Relaxed structures: C2/m NbSb2(10-1) on I4/mcm W5Si3(110)

2 cells of NbSb2(10-1) on 2 of W5Si3(110), with [010] along [1-1-1]; the film is strained by −0.3% and −3.0% in the plane and +1.2% along its normal. The learned potential PET-MAD placed the film on the substrate, for up to three pairs of terminations. DFT then relaxed up to 6 Å on each side of the interface, with the rest of the substrate held and the rest of the film rigid, and the same atoms of each slab alone.

The interface (12 Nb, 24 Sb, 24 Si and 40 W atoms), relaxed in r2SCAN+rVV10:
100
Lattice="-2.4627 6.785 0 -9.8506 0 0 0 0 38.4" pbc="T T F"
Si -8.623 0.006 6.53
Si -6.163 0.001 6.535
Si -3.698 0.006 6.53
Si -1.238 0.001 6.535
W -9.85 2.028 7.641
W -4.924 2.028 7.641
Si -7.391 3.393 7.63
Si -2.465 3.393 7.63
W -9.855 4.762 7.643
W -4.929 4.762 7.643
W -7.388 1.05 8.588
W -2.463 1.05 8.588
W -7.387 5.735 8.588
W -2.462 5.735 8.588
Si -9.85 1.096 9.973
Si -4.925 1.096 9.973
W -11.081 3.393 10.018
W -8.62 3.393 10.019
W -6.155 3.393 10.018
W -3.695 3.393 10.019
Si -9.847 5.688 9.973
Si -4.922 5.688 9.973
W -7.387 0.999 11.34
W -2.462 0.999 11.34
W -7.385 5.784 11.34
W -2.46 5.784 11.34
Si -7.388 3.393 12.257
Si -2.463 3.393 12.257
W -9.851 2.029 12.37
W -4.925 2.029 12.37
W -9.851 4.756 12.37
W -4.925 4.756 12.37
Si -8.619 0 13.374
Si -6.157 0 13.374
Si -3.694 0 13.374
Si -1.231 0 13.374
W -7.41 2.026 14.364
W -2.453 2.034 14.408
W -7.374 4.763 14.354
W -2.461 4.768 14.426
Si -9.954 3.378 14.492
Si -4.889 3.399 14.475
W -9.856 0.978 15.443
W -4.948 1.023 15.392
W -9.863 5.76 15.402
W -4.92 5.779 15.427
Si -7.368 1.097 16.724
W -8.631 3.372 16.662
W -6.154 3.418 16.701
Si -7.405 5.693 16.692
Si -2.497 1.094 16.75
W -3.708 3.383 16.79
W -1.227 3.374 16.886
Si -2.475 5.666 16.862
W -9.886 5.759 18.102
W -5.001 0.954 18.167
W -9.893 1.061 18.164
W -4.916 5.828 18.198
W -7.337 4.757 18.941
W -7.366 2.096 18.957
W -2.671 1.874 19.078
Si -9.526 3.494 19.084
Si -4.961 3.389 19.187
W -2.639 4.795 19.239
Sb -8.456 0.06 20.495
Nb -3.896 6.646 20.941
Sb -4.451 0.998 21.068
Sb -1.168 2.835 21.051
Sb -6.191 4.858 21.384
Nb -3.686 3.783 21.884
Nb -9.414 1.523 22.818
Nb -10.8 5.014 22.794
Sb -6.788 0.612 23.251
Sb -8.162 4.044 23.312
Sb -3.254 6.019 23.903
Sb -1.958 2.62 24.073
Sb -4.987 3.319 24.684
Sb -6.235 6.709 24.746
Sb -8.614 1.91 25.481
Sb -9.876 5.347 25.461
Nb -6.058 0.975 26.071
Nb -7.3 4.361 26.059
Nb -3.256 2.057 26.682
Nb -4.487 5.449 26.682
Sb -0.712 1.084 27.295
Sb -1.943 4.476 27.295
Sb -5.527 3.111 28.002
Sb -6.758 6.504 28.002
Sb -7.369 0.435 28.612
Sb -8.6 3.827 28.612
Sb -2.446 2.399 29.6
Sb -3.677 5.791 29.6
Nb -9.603 1.491 29.949
Nb -10.835 4.884 29.949
Nb -6.849 2.569 30.487
Nb -8.081 5.961 30.487
Sb -4.405 1.548 31.489
Sb -5.637 4.94 31.489
Sb -7.946 0.202 31.954
Sb -9.177 3.594 31.954

The strained slab of C2/m NbSb2(10-1) alone (12 Nb and 24 Sb atoms), relaxed in r2SCAN+rVV10:
36
Lattice="-2.4627 6.785 0 -9.8506 0 0 0 0 25.6" pbc="T T F"
Sb -1.35 2.814 7.275
Sb -2.581 6.207 7.275
Sb -4.926 1.462 7.736
Sb -6.157 4.855 7.736
Nb -2.453 0.457 8.613
Nb -3.684 3.849 8.613
Nb -9.505 1.534 9.19
Nb -10.736 4.926 9.19
Sb -6.857 0.613 9.625
Sb -8.088 4.006 9.626
Sb -1.943 2.58 10.527
Sb -3.174 5.973 10.527
Sb -4.993 3.3 11.154
Sb -6.225 6.692 11.154
Sb -8.643 1.896 11.889
Sb -9.874 5.289 11.889
Nb -6.08 0.938 12.453
Nb -7.311 4.331 12.453
Nb -3.265 2.032 13.117
Nb -4.496 5.425 13.117
Sb -0.72 1.06 13.73
Sb -1.952 4.452 13.73
Sb -5.535 3.087 14.437
Sb -6.767 6.48 14.437
Sb -7.377 0.41 15.048
Sb -8.608 3.803 15.048
Sb -2.454 2.375 16.035
Sb -3.685 5.767 16.035
Nb -9.612 1.467 16.385
Nb -10.843 4.86 16.385
Nb -6.858 2.545 16.922
Nb -8.089 5.937 16.922
Sb -4.414 1.523 17.925
Sb -5.645 4.916 17.925
Sb -7.954 0.177 18.39
Sb -9.185 3.57 18.39

The interface (12 Nb, 24 Sb, 24 Si and 40 W atoms), relaxed in r2SCAN+rVV10:
100
Lattice="-2.4627 6.785 0 -9.8506 0 0 0 0 40.32" pbc="T T F"
Si -8.618 0.001 7.434
Si -3.693 0.001 7.434
Si -7.383 3.392 8.38
Si -2.458 3.392 8.38
W -9.821 2.014 8.488
W -4.895 2.014 8.488
W -9.886 4.77 8.49
W -4.96 4.77 8.49
W -7.292 1.022 9.372
W -2.366 1.022 9.372
W -7.48 5.763 9.373
W -2.555 5.763 9.373
Si -9.831 1.097 10.784
Si -4.906 1.097 10.784
W -11.085 3.404 10.799
W -8.612 3.382 10.795
W -6.16 3.404 10.799
W -3.686 3.382 10.795
Si -9.866 5.69 10.783
Si -4.94 5.69 10.783
W -7.388 1.002 12.125
W -2.463 1.002 12.125
W -7.385 5.783 12.125
W -2.46 5.783 12.125
Si -7.388 3.393 13.046
Si -2.463 3.393 13.046
W -9.851 2.029 13.158
W -4.925 2.029 13.158
W -9.851 4.756 13.158
W -4.925 4.756 13.158
Si -8.619 0 14.162
Si -6.157 0 14.162
Si -3.694 0 14.162
Si -1.231 0 14.162
W -7.388 2.029 15.166
W -2.463 2.029 15.166
Si -4.968 3.389 15.25
W -7.388 4.756 15.166
W -2.463 4.756 15.166
Si -9.782 3.397 15.283
W -9.838 1.014 16.195
W -4.927 1.009 16.222
W -9.843 5.786 16.216
W -4.923 5.764 16.193
Si -2.431 1.078 17.524
W -11.075 3.418 17.485
W -6.162 3.394 17.538
W -3.693 3.388 17.45
Si -7.383 1.109 17.602
W -8.632 3.402 17.642
Si -7.378 5.657 17.57
Si -2.48 5.71 17.551
W -4.886 0.976 18.912
W -9.805 1.066 18.947
W -9.864 5.749 18.979
W -4.918 5.784 18.974
Si -4.872 3.341 19.73
W -2.474 2.093 19.758
W -2.477 4.738 19.814
W -7.346 2.049 19.985
Si -9.994 3.395 19.956
W -7.351 4.842 19.963
Si -5.999 0.105 21.041
Si -1.387 0.142 21.036
Sb -11.09 6.685 21.432
Sb -3.72 1.358 22.026
Sb -5.227 4.65 21.988
Sb -8.619 3.419 22.255
Nb -6.296 2.051 23.032
Nb -7.457 5.799 23.138
Nb -4.622 6.715 23.812
Nb -3.478 3.366 23.858
Sb -10.68 2.434 24.228
Sb -11.844 5.766 24.278
Sb -4.474 1.025 25.148
Sb -5.736 4.358 25.112
Sb -7.528 1.707 25.69
Sb -8.757 5.131 25.709
Sb -1.279 0.342 26.475
Sb -2.519 3.735 26.488
Nb -9.806 2.779 27.035
Nb -11.045 6.158 27.072
Nb -5.782 0.461 27.699
Nb -7.013 3.854 27.699
Sb -4.469 2.881 28.312
Sb -5.7 6.274 28.312
Sb -8.053 1.516 29.019
Sb -9.284 4.909 29.019
Sb -1.275 2.232 29.63
Sb -2.506 5.624 29.63
Sb -4.971 0.804 30.617
Sb -6.203 4.196 30.617
Nb -3.51 3.289 30.967
Nb -4.741 6.681 30.967
Nb -9.375 0.974 31.504
Nb -10.606 4.366 31.504
Sb -8.162 3.345 32.507
Sb -9.394 6.737 32.507
Sb -1.852 1.999 32.971
Sb -3.083 5.391 32.971

The interface (12 Nb, 24 Sb, 24 Si and 40 W atoms), relaxed in r2SCAN+rVV10:
100
Lattice="-2.4627 6.785 0 -9.8506 0 0 0 0 38.4" pbc="T T F"
Si -7.389 3.393 6.572
Si -2.464 3.393 6.572
W -9.848 2.128 6.815
W -4.923 2.128 6.815
W -9.85 4.659 6.814
W -4.925 4.659 6.814
W -7.385 5.706 7.65
W -2.459 5.706 7.65
W -7.385 1.084 7.653
W -2.459 1.084 7.653
Si -9.851 1.072 9.033
Si -4.926 1.072 9.033
W -8.607 3.391 9.018
W -6.165 3.394 9.017
W -3.681 3.391 9.018
W -1.239 3.394 9.017
Si -9.847 5.714 9.03
Si -4.921 5.714 9.03
W -7.386 1.014 10.352
W -2.461 1.014 10.352
W -7.385 5.771 10.352
W -2.46 5.771 10.352
Si -7.388 3.392 11.297
Si -2.463 3.392 11.297
W -9.85 2.033 11.392
W -4.924 2.033 11.392
W -9.85 4.754 11.39
W -4.925 4.754 11.39
Si -8.619 0 12.396
Si -6.157 0 12.396
Si -3.694 0 12.396
Si -1.231 0 12.396
W -7.388 2.029 13.4
W -2.463 2.029 13.4
W -7.388 4.756 13.4
W -2.463 4.756 13.4
Si -9.851 3.393 13.512
Si -4.925 3.393 13.512
W -9.845 0.994 14.42
W -4.922 1.006 14.433
W -9.851 5.788 14.434
W -4.932 5.794 14.419
Si -7.344 1.106 15.805
Si -2.481 1.113 15.785
W -11.069 3.378 15.776
W -8.614 3.395 15.785
W -6.148 3.396 15.799
W -3.687 3.402 15.765
Si -7.409 5.7 15.787
Si -2.445 5.67 15.777
W -9.78 1.061 17.118
W -4.955 5.717 17.117
W -4.899 1.048 17.226
W -9.882 5.736 17.189
W -2.438 2.016 18.128
Si -4.852 3.381 18.143
W -7.405 4.723 18.125
W -2.452 4.765 18.115
W -7.402 2.08 18.169
Si -9.882 3.396 18.156
Si -3.698 6.78 19.015
Si -8.646 6.779 19.176
Si -8.648 0.147 19.316
Si -6.121 6.598 19.298
Sb -6.655 3.59 20.715
Sb -2 1.846 20.898
Sb -3.044 4.937 20.872
Sb -5.473 0.363 21.59
Nb -5.443 6.114 21.983
Nb -4.34 2.783 22.221
Nb -0.216 0.428 22.665
Nb -1.42 3.785 22.822
Sb -8.62 2.897 23.044
Sb -9.957 6.239 23.265
Sb -2.494 1.438 24.059
Sb -3.731 4.883 24.078
Sb -5.544 2.192 24.721
Sb -6.779 5.575 24.66
Sb -9.191 0.819 25.396
Sb -10.399 4.151 25.464
Nb -7.846 3.225 25.977
Nb -9.087 6.611 26.002
Nb -3.809 0.922 26.653
Nb -5.04 4.314 26.653
Sb -2.496 3.341 27.266
Sb -3.727 6.734 27.266
Sb -6.08 1.976 27.973
Sb -7.311 5.369 27.973
Sb -9.153 2.692 28.584
Sb -10.384 6.085 28.584
Sb -2.998 1.264 29.571
Sb -4.23 4.656 29.571
Nb -0.305 0.356 29.92
Nb -1.537 3.749 29.92
Nb -7.402 1.434 30.458
Nb -8.633 4.827 30.458
Sb -4.958 0.413 31.46
Sb -6.19 3.805 31.46
Sb -9.73 2.459 31.925
Sb -10.961 5.852 31.925
